Relaxed point defects in Zr3O3N2 (Cmcm)

Each is one defect in a periodic cell, named by the atoms that it adds and removes. Nearby atoms may have rearranged, and its site needn't be the most stable one. Unless it was free, the lattice is the bulk crystal's, which may come from another functional.

Cr in place of one Zr atom (CrN20O30Zr29, charge +2), loosely relaxed in r2SCAN:
80
Lattice="0 -10.6426 0 0 0 10.6463 -10.1207 -5.3213 0" pbc="T T T"
Zr -8.062 -12.15 0.629
Zr -4.063 -12.18 0.615
Zr -10.119 -6.858 0.608
Zr -6.056 -6.858 0.616
Zr -2.057 -6.829 0.632
N -10.119 -12.753 0.814
N -8.082 -7.459 0.843
N -2.037 -2.138 0.843
N -6.071 -12.804 0.861
N -4.047 -7.483 0.861
O -10.116 -15.495 1.245
O -8.084 -10.165 1.232
O -4.03 -10.189 1.234
O -6.079 -4.867 1.234
O -2.028 -4.843 1.232
Zr -0.001 -8.608 2.495
O -8.103 -13.262 2.662
Zr -8.114 -8.592 2.656
Zr -4.045 -8.649 2.659
O -6.053 -7.951 2.698
O -10.119 -7.928 2.658
O -2.016 -7.939 2.662
Zr -6.077 -3.328 2.659
Zr -2.006 -3.27 2.655
O -4.066 -2.627 2.7
O -8.12 -10.193 4.076
O -4.069 -10.21 4.101
O -6.037 -4.89 4.1
O -1.994 -4.871 4.076
O 0 -10.036 4.165
N 0 -7.446 4.412
N -8.092 -7.474 4.519
N -2.026 -2.151 4.52
N -6.126 -12.841 4.556
N -3.994 -7.519 4.552
Zr -4.04 -12.191 4.698
Zr -8.054 -12.125 4.674
Zr -6.077 -6.87 4.7
Zr -2.067 -6.802 4.675
Zr -10.117 -6.813 4.829
Cr -0.001 -8.83 5.469
Zr -4.087 -9.16 5.97
Zr -8.102 -9.127 5.954
Zr -6.025 -3.839 5.968
Zr -2.014 -3.806 5.951
N -8.535 -13.91 6.144
N -1.591 -8.588 6.144
N -6.038 -8.574 6.154
N -10.119 -8.532 6.165
N -4.078 -3.253 6.154
O -8.043 -11.158 6.515
O -4.024 -11.145 6.549
O -6.105 -5.825 6.549
O -2.084 -5.837 6.516
O -10.119 -5.824 6.568
O -6.141 -13.405 7.892
O -3.979 -8.082 7.892
Zr -4.066 -12.699 7.99
O -8.079 -8.022 7.965
Zr -6.051 -7.378 7.992
Zr -10.119 -7.295 7.959
O -2.041 -2.698 7.965
Zr -8.151 -12.622 8.059
Zr -1.966 -7.3 8.061
O 0.001 -7.705 8.292
O -8.042 -11.093 9.418
O -4.087 -11.128 9.41
O -6.041 -5.807 9.41
O -2.084 -5.772 9.42
O -0.003 -0.446 9.441
N -8.073 -13.818 9.822
N -6.05 -8.5 9.795
N -2.046 -8.496 9.822
N -4.07 -3.179 9.794
N 0 -3.168 9.818
Zr -8.097 -9.093 10.032
Zr -4.041 -9.147 10.031
Zr 0.001 -9.093 9.966
Zr -6.079 -3.826 10.03
Zr -2.023 -3.772 10.032

Cr in place of one Zr atom (CrN20O30Zr29, charge -2, atomic moments summing to 3.4 μB), loosely relaxed in r2SCAN:
80
Lattice="0 -10.6426 0 0 0 10.6463 -10.1207 -5.3213 0" pbc="T T T"
Zr -4.039 -12.16 0.601
Zr -10.119 -6.839 0.613
Zr -6.077 -6.837 0.602
Zr -8.134 -12.197 0.675
Zr -1.983 -6.877 0.676
N -6.039 -12.782 0.801
N -8.097 -7.472 0.834
N -4.078 -7.462 0.799
N -2.019 -2.15 0.835
N -10.119 -12.823 0.887
O -10.115 -15.54 1.224
O -8.088 -10.176 1.234
O -4.036 -10.17 1.227
O -2.025 -4.855 1.233
O -6.074 -4.847 1.227
Cr -10.118 -14.137 2.66
O -7.938 -13.082 2.659
Zr -8.095 -8.607 2.66
Zr -4.051 -8.578 2.659
O -10.119 -7.966 2.66
O -6.082 -7.913 2.66
O -2.183 -7.757 2.66
Zr -6.07 -3.256 2.66
Zr -2.024 -3.286 2.659
O -4.035 -2.596 2.66
O -10.115 -15.54 4.095
O -8.087 -10.176 4.085
O -4.037 -10.169 4.092
O -2.023 -4.855 4.085
O -6.073 -4.847 4.092
N -10.119 -12.823 4.432
N -6.039 -12.782 4.518
N -8.097 -7.472 4.484
N -4.079 -7.462 4.52
N -2.02 -2.15 4.484
Zr -8.134 -12.198 4.644
Zr -1.983 -6.877 4.643
Zr -4.039 -12.16 4.718
Zr -10.119 -6.839 4.705
Zr -6.078 -6.838 4.717
Zr -10.119 -14.435 5.861
Zr -8.102 -9.135 5.936
Zr -4.04 -9.098 5.933
Zr -6.078 -3.776 5.933
Zr -2.016 -3.814 5.936
N -8.097 -13.825 6.154
N -10.119 -8.521 6.169
N -6.083 -8.509 6.176
N -2.021 -8.504 6.154
N -4.035 -3.189 6.175
O -8.123 -11.113 6.547
O -2.004 -5.791 6.547
O -4.045 -11.104 6.559
O -6.083 -5.781 6.559
O -0.004 -0.476 6.555
O -6.075 -13.324 7.983
Zr -8.119 -12.672 7.983
Zr -4.04 -12.681 7.983
O -8.101 -8.012 7.983
O -4.044 -8.002 7.983
O 0.001 -7.996 7.983
Zr -10.117 -7.354 7.983
Zr -6.075 -7.359 7.983
Zr -1.996 -7.35 7.983
O -2.018 -2.691 7.982
O -8.122 -11.113 9.419
O -4.045 -11.104 9.406
O -6.082 -5.782 9.406
O -2.001 -5.791 9.419
O -0.003 -0.476 9.41
N -8.098 -13.825 9.812
N -10.12 -8.521 9.796
N -6.083 -8.509 9.79
N -2.022 -8.504 9.811
N -4.036 -3.189 9.79
Zr -8.102 -9.135 10.029
Zr -4.04 -9.099 10.032
Zr -6.078 -3.776 10.033
Zr -2.016 -3.813 10.029
Zr 0.001 -9.114 10.104

Cr in place of one Zr atom (CrN40O60Zr59, atomic moments summing to 1.8 μB), loosely relaxed in r2SCAN:
160
Lattice="8.0965 10.6426 0 -8.0965 0 -10.6463 -4.0483 10.6426 10.6463" pbc="T T T"
N -2.026 8.504 -9.804
O -0.006 11.122 -9.401
Zr -8.097 2.078 -8.034
O -6.076 2.721 -8.004
Zr -2.015 7.362 -7.978
O -4.046 8.015 -7.978
O -0.002 8.043 -7.985
O -6.101 5.783 -6.554
O -2.027 5.792 -6.548
O -4.002 11.106 -6.547
O 0.001 11.203 -6.49
N -8.094 3.165 -6.177
N -6.071 8.498 -6.155
N -2.017 8.514 -6.156
N -4.09 3.168 -6.136
Zr -6.111 3.794 -5.934
Zr -2.049 3.794 -5.934
Zr -4.045 9.118 -5.936
Zr -0.002 9.162 -5.88
Zr -1.983 14.434 -5.93
Cr 0.004 12.186 -4.941
Zr -4.111 1.523 -4.698
Zr -6.07 6.843 -4.705
Zr -2.019 6.861 -4.702
Zr -3.979 12.16 -4.691
N -2.061 2.125 -4.489
N -8.094 7.46 -4.477
N -4.043 7.46 -4.48
N -0.001 7.517 -4.472
N -1.829 12.714 -4.494
N 1.834 12.713 -4.498
O -6.062 4.841 -4.094
O -2.025 4.859 -4.095
O -4.04 10.175 -4.088
O 4.048 10.18 -4.091
O -0.001 10.279 -4.108
O -2.03 15.484 -4.09
O -4.091 2.607 -2.701
Zr -2.054 3.286 -2.675
O -10.118 7.95 -2.658
O -6.069 7.945 -2.659
O -2.015 7.988 -2.664
O 2.019 7.992 -2.665
Zr -8.093 8.612 -2.656
Zr -4.044 8.616 -2.655
Zr 4.05 8.618 -2.659
Zr 0.001 8.718 -2.679
O -4 13.245 -2.694
Zr -6.038 13.92 -2.667
Zr 1.967 13.932 -2.654
Zr -1.964 13.932 -2.65
O 0.002 13.422 -2.475
O -6.06 4.858 -1.225
O -2.044 4.871 -1.247
O 2.027 4.873 -1.241
O -8.09 10.182 -1.226
O -4.048 10.18 -1.223
O -0.001 10.219 -1.204
O 4.05 10.181 -1.226
O -6.053 15.5 -1.233
O -2.034 15.502 -1.22
N -2.034 2.152 -0.855
N 0.001 7.506 -0.857
N -8.094 7.466 -0.833
N -4.043 7.469 -0.837
N 4.047 7.468 -0.841
N -6.06 12.788 -0.845
N -2.034 12.792 -0.809
N 2.037 12.789 -0.815
N -4.047 18.117 -0.834
Zr -0.005 1.538 -0.633
Zr -6.067 6.85 -0.612
Zr -2.009 6.867 -0.627
Zr 2.011 6.869 -0.626
Zr -8.09 12.177 -0.621
Zr -4.036 12.166 -0.603
Zr 0.001 12.204 -0.605
Zr 4.039 12.168 -0.611
Zr -6.072 17.492 -0.614
Zr -2.024 17.494 -0.609
Zr -2.036 3.816 0.597
Zr 2.033 3.814 0.598
Zr -8.095 9.12 0.621
Zr -4.046 9.117 0.624
Zr 0 9.135 0.625
Zr 4.048 9.118 0.62
Zr -6.07 14.446 0.614
Zr -2.031 14.445 0.632
Zr 2.034 14.442 0.626
Zr -4.05 19.766 0.621
N -0.001 3.204 0.81
N -6.071 8.503 0.849
N -2.021 8.509 0.847
N 2.023 8.509 0.846
N -8.096 13.828 0.835
N -2.024 19.155 0.844
N -4.056 13.827 0.86
N 0.003 13.845 0.869
N 4.055 13.827 0.851
O -2.007 5.799 1.222
O 2.013 5.798 1.223
O -8.099 11.117 1.233
O -4.05 11.109 1.242
O 4.057 11.112 1.238
O -6.071 16.434 1.234
O -2.036 16.441 1.24
O 2.034 16.434 1.235
O 0.003 11.12 1.257
O 6.079 13.363 2.649
Zr -6.074 7.351 2.667
Zr -2.02 7.355 2.664
Zr 2.022 7.356 2.663
O -4.047 8.012 2.669
O 0.001 8.024 2.67
Zr -8.112 12.678 2.663
Zr -4.058 12.679 2.674
Zr 0.004 12.682 2.674
Zr 4.067 12.674 2.67
O -6.093 13.342 2.678
O -2.029 13.341 2.684
O 2.044 13.337 2.685
Zr -2.037 18.011 2.67
O -0.005 18.661 2.67
O -1.992 5.782 4.094
O -8.134 11.11 4.094
O -4.055 11.111 4.1
O 0.004 11.114 4.108
O -2.042 16.441 4.1
O 2.041 16.421 4.097
N -6.071 8.499 4.489
N -2.022 8.498 4.492
N -4.065 13.831 4.497
N 0.013 13.834 4.503
N 4.094 13.804 4.517
N -2.032 19.164 4.492
Zr -4.046 9.118 4.713
Zr 0.002 9.123 4.715
Zr -2.027 14.444 4.713
Zr 2.052 14.425 4.718
Zr -0.002 19.762 4.71
Zr -2.021 6.842 5.942
Zr -4.061 12.175 5.945
Zr 0.014 12.174 5.95
Zr -2.03 17.508 5.945
Zr 2.026 17.485 5.941
N -2.025 12.787 6.164
N 2.064 12.758 6.163
N -0.002 18.105 6.165
N 4.051 18.105 6.168
O -4.047 10.182 6.56
O 0.002 10.181 6.564
O -2.039 15.512 6.556
O 2.043 15.49 6.558
O -4.061 13.282 7.976
O 0.016 13.283 7.978
Zr -2.022 13.939 7.977
O 2.028 18.592 7.985
Zr 4.051 19.257 7.986
O -4.051 10.189 9.42
N -2.023 12.79 9.794

Cr in place of one Zr atom (CrN40O60Zr59, charge -1, atomic moments summing to 2.7 μB), loosely relaxed in r2SCAN:
160
Lattice="8.0965 10.6426 0 -8.0965 0 -10.6463 -4.0483 10.6426 10.6463" pbc="T T T"
N -2.023 8.505 -9.803
O 0.001 11.107 -9.391
O -6.071 2.698 -7.984
Zr -2.007 7.37 -7.97
O -4.041 8.01 -7.977
O 0.001 8.052 -7.983
Zr -8.097 2.041 -7.944
O -4.05 11.097 -6.561
O -6.065 5.78 -6.548
O -2.002 5.801 -6.547
O 0 11.195 -6.484
N -4.04 3.177 -6.163
N -6.076 8.496 -6.157
N -2.018 8.525 -6.152
N -8.097 3.189 -6.129
Zr -6.091 3.764 -5.911
Zr -2.028 3.801 -5.93
Zr -4.05 9.114 -5.934
Zr -0.001 9.218 -5.88
Zr -2.008 14.404 -5.911
Cr 0 12.227 -4.779
Zr -4.073 1.518 -4.706
Zr -6.067 6.832 -4.708
Zr -2.007 6.865 -4.701
Zr -4.021 12.153 -4.707
N -2.02 2.152 -4.479
N -8.097 7.453 -4.478
N -4.042 7.453 -4.478
N 0.001 7.513 -4.471
N -2.007 12.74 -4.505
N 2.008 12.741 -4.507
O -6.069 4.845 -4.08
O -2.015 4.868 -4.085
O -4.069 10.164 -4.088
O 4.069 10.17 -4.089
O 0.001 10.266 -4.059
O -2.032 15.489 -4.08
O -4.053 2.617 -2.664
Zr -2.033 3.29 -2.661
O -10.121 7.945 -2.656
O -6.075 7.938 -2.656
O -2.023 7.974 -2.656
O 2.022 7.976 -2.656
Zr -8.096 8.604 -2.658
Zr -4.05 8.606 -2.658
Zr 4.049 8.612 -2.657
Zr 0 8.693 -2.678
O -4.044 13.255 -2.665
O -0.002 13.27 -2.651
Zr -6.062 13.925 -2.664
Zr -1.992 13.894 -2.693
Zr 1.99 13.893 -2.693
O -6.078 4.848 -1.232
O -2.019 4.862 -1.229
O 2.015 4.864 -1.228
O -8.097 10.177 -1.229
O -4.055 10.174 -1.226
O -0.003 10.19 -1.195
O 4.053 10.177 -1.227
O -6.072 15.501 -1.228
O -2.021 15.494 -1.231
N -2.022 2.145 -0.836
N -8.096 7.457 -0.836
N -4.045 7.458 -0.835
N 0.001 7.488 -0.838
N 4.046 7.462 -0.835
N -6.073 12.785 -0.838
N -2.029 12.778 -0.833
N 2.028 12.775 -0.834
N -4.048 18.105 -0.837
Zr -0.001 1.533 -0.597
Zr -6.07 6.833 -0.615
Zr -2.01 6.855 -0.617
Zr 2.013 6.857 -0.616
Zr -8.096 12.172 -0.611
Zr -4.046 12.167 -0.615
Zr -0.001 12.175 -0.625
Zr 4.048 12.17 -0.614
Zr -6.074 17.491 -0.607
Zr -2.026 17.479 -0.61
Zr -2.023 3.798 0.62
Zr 2.02 3.799 0.623
Zr -8.096 9.114 0.617
Zr -4.05 9.112 0.62
Zr -0.001 9.121 0.633
Zr 4.048 9.115 0.621
Zr -6.071 14.441 0.617
Zr -2.024 14.442 0.607
Zr 2.023 14.434 0.607
Zr -4.046 19.766 0.621
N 0 3.186 0.844
N -6.074 8.497 0.846
N -8.096 13.825 0.842
N -4.049 13.822 0.841
N -0.003 13.828 0.841
N 4.049 13.823 0.841
N -2.024 19.148 0.843
N -2.026 8.502 0.85
N 2.025 8.503 0.851
O -2.012 5.789 1.233
O 2.016 5.789 1.233
O -8.094 11.106 1.233
O -4.047 11.104 1.237
O -0.002 11.112 1.245
O 4.049 11.105 1.233
O -6.062 16.432 1.24
O -2.036 16.433 1.241
O 2.028 16.425 1.236
Zr -6.076 7.349 2.666
Zr -2.025 7.344 2.672
Zr 2.029 7.345 2.673
O -4.05 8.009 2.668
O 0.001 8.005 2.674
Zr -8.097 12.679 2.669
Zr -4.048 12.678 2.665
Zr -0.002 12.679 2.661
Zr 4.049 12.676 2.667
O -6.069 13.34 2.662
O -2.026 13.342 2.667
O 2.022 13.334 2.664
O 6.073 13.341 2.662
Zr -2.04 18.014 2.674
O -0.005 18.656 2.668
O -2.029 5.78 4.1
O -8.091 11.103 4.087
O -4.047 11.108 4.097
O -0.002 11.106 4.098
O -2.043 16.445 4.1
O 2.023 16.425 4.096
N -6.069 8.498 4.487
N -2.025 8.5 4.489
N -4.047 13.826 4.485
N -0.005 13.825 4.488
N 4.042 13.812 4.484
N -2.03 19.17 4.494
Zr -4.046 9.116 4.715
Zr -0.001 9.113 4.716
Zr -2.026 14.448 4.713
Zr 2.029 14.429 4.713
Zr 0 19.761 4.712
Zr -2.026 6.834 5.939
Zr -4.053 12.176 5.945
Zr 0.001 12.172 5.943
Zr -2.039 17.512 5.945
Zr 2.02 17.487 5.942
N -2.026 12.794 6.169
N 2.02 12.783 6.167
N -0.004 18.102 6.168
N 4.046 18.103 6.169
O -4.048 10.18 6.561
O -0.004 10.176 6.562
O -2.04 15.513 6.561
O 2.028 15.498 6.56
O -4.05 13.274 7.992
O -0.002 13.276 7.99
Zr -2.027 13.939 7.99
O 2.026 18.59 7.989
Zr 4.05 19.254 7.99
O -4.048 10.184 9.422
N -2.025 12.787 9.811

Cr in place of one Zr atom (CrN40O60Zr59, charge +1, atomic moments summing to 1 μB), relaxed in r2SCAN:
160
Lattice="8.0965 10.6426 0 -8.0965 0 -10.6463 -4.0483 10.6426 10.6463" pbc="T T T"
N -2.027 8.498 -9.812
O -0.008 11.12 -9.426
Zr -8.097 2.055 -8.084
O -6.084 2.725 -8.008
Zr -2.011 7.359 -7.984
O -4.046 8.013 -7.984
O -0.004 8.041 -7.998
O -6.101 5.765 -6.568
O -2.032 5.784 -6.555
O -4.022 11.099 -6.548
O 0.007 11.215 -6.519
N -8.095 3.155 -6.193
N -6.071 8.477 -6.155
N -2.018 8.508 -6.161
N -4.113 3.155 -6.116
Zr -6.106 3.814 -5.959
Zr -2.046 3.796 -5.945
Zr -4.041 9.105 -5.94
Zr -0.004 9.172 -5.877
Zr -1.991 14.449 -5.948
Cr 0.008 12.273 -5.014
Zr -4.065 1.514 -4.697
Zr -6.068 6.84 -4.703
Zr -2.015 6.859 -4.706
Zr -4.018 12.15 -4.688
N -2.069 2.102 -4.497
N -8.093 7.445 -4.476
N -4.044 7.452 -4.481
N -0.004 7.514 -4.479
N -1.703 12.677 -4.498
N 1.696 12.665 -4.501
O -6.056 4.813 -4.114
O -2.025 4.849 -4.105
O -4.024 10.172 -4.092
O 4.027 10.18 -4.094
O -0.009 10.267 -4.122
O -2.041 15.46 -4.106
O -4.117 2.592 -2.734
Zr -2.06 3.288 -2.68
O -10.119 7.937 -2.662
O -6.07 7.934 -2.662
O -2.019 7.984 -2.668
O 2.015 7.991 -2.669
Zr -8.094 8.603 -2.658
Zr -4.044 8.611 -2.658
Zr 4.045 8.613 -2.664
Zr -0.002 8.725 -2.691
O -3.981 13.226 -2.723
Zr -6.037 13.916 -2.666
Zr -1.96 13.961 -2.601
Zr 1.959 13.966 -2.6
O 0.001 13.516 -2.392
O -2.057 4.869 -1.259
O 2.028 4.872 -1.251
O -6.041 4.861 -1.22
O -8.086 10.177 -1.229
O -4.045 10.177 -1.226
O -0.002 10.226 -1.208
O 4.044 10.178 -1.229
O -6.048 15.492 -1.241
O -2.052 15.502 -1.216
N -2.044 2.151 -0.871
N -0.002 7.511 -0.858
N -6.056 12.784 -0.853
N -8.094 7.463 -0.832
N -4.042 7.47 -0.838
N 4.043 7.465 -0.846
N -2.039 12.794 -0.798
N 2.043 12.792 -0.805
N -4.05 18.112 -0.838
Zr -0.007 1.533 -0.666
Zr -6.065 6.858 -0.606
Zr -2.006 6.869 -0.636
Zr 2.003 6.871 -0.637
Zr -8.091 12.17 -0.631
Zr -4.039 12.155 -0.597
Zr 0.001 12.206 -0.594
Zr 4.04 12.155 -0.609
Zr -6.076 17.488 -0.622
Zr -2.026 17.498 -0.604
Zr -2.04 3.819 0.582
Zr 2.035 3.816 0.581
Zr -8.096 9.118 0.62
Zr -4.045 9.114 0.622
Zr 0.001 9.139 0.618
Zr 4.05 9.11 0.614
Zr -6.071 14.446 0.61
Zr 2.039 14.444 0.65
Zr -4.053 19.756 0.61
Zr -2.033 14.445 0.656
N -0.004 3.197 0.788
N -6.071 8.5 0.847
N -2.02 8.508 0.844
N 2.023 8.508 0.841
N -8.097 13.822 0.827
N -2.024 19.151 0.838
N -4.059 13.824 0.865
N 0.006 13.848 0.881
N 4.059 13.822 0.853
O -2.002 5.795 1.213
O 2.009 5.795 1.215
O -8.108 11.117 1.23
O -4.056 11.107 1.241
O 4.07 11.108 1.237
O -6.077 16.429 1.227
O -2.034 16.438 1.24
O 2.035 16.433 1.236
O 0.007 11.122 1.261
Zr -2.016 7.353 2.65
Zr 2.023 7.356 2.647
O 6.088 13.362 2.647
Zr -6.074 7.35 2.669
O -4.044 8.008 2.664
O 0.002 8.022 2.664
Zr -8.118 12.667 2.654
Zr -4.062 12.674 2.675
Zr 0.007 12.677 2.679
Zr 4.077 12.66 2.667
O -6.104 13.342 2.686
O -2.029 13.338 2.686
O 2.057 13.337 2.693
Zr -2.041 18.011 2.672
O -0.005 18.661 2.668
O -1.988 5.764 4.082
O -8.115 11.108 4.092
O -4.047 11.103 4.097
O 0.002 11.102 4.107
O -2.042 16.439 4.096
O 2.044 16.411 4.093
N -6.071 8.491 4.49
N -2.021 8.477 4.491
N -4.069 13.828 4.499
N 0.018 13.829 4.509
N 4.114 13.79 4.537
N -2.034 19.164 4.488
Zr -4.046 9.106 4.708
Zr 0.002 9.106 4.712
Zr -2.025 14.446 4.711
Zr 2.048 14.425 4.714
Zr -0.006 19.756 4.705
Zr -2.022 6.838 5.944
Zr -4.053 12.162 5.938
Zr 0.006 12.159 5.946
Zr -2.037 17.51 5.943
Zr 2.022 17.481 5.941
N 2.072 12.734 6.158
N -2.026 12.779 6.16
N -0.005 18.102 6.161
N 4.05 18.094 6.164
O -2.039 15.509 6.549
O -4.046 10.174 6.553
O 0.001 10.169 6.56
O 2.039 15.478 6.552
O -4.069 13.285 7.963
O 0.021 13.282 7.967
Zr -2.02 13.942 7.968
O 2.025 18.585 7.98
Zr 4.048 19.249 7.981
O -4.056 10.184 9.408
N -2.024 12.785 9.779
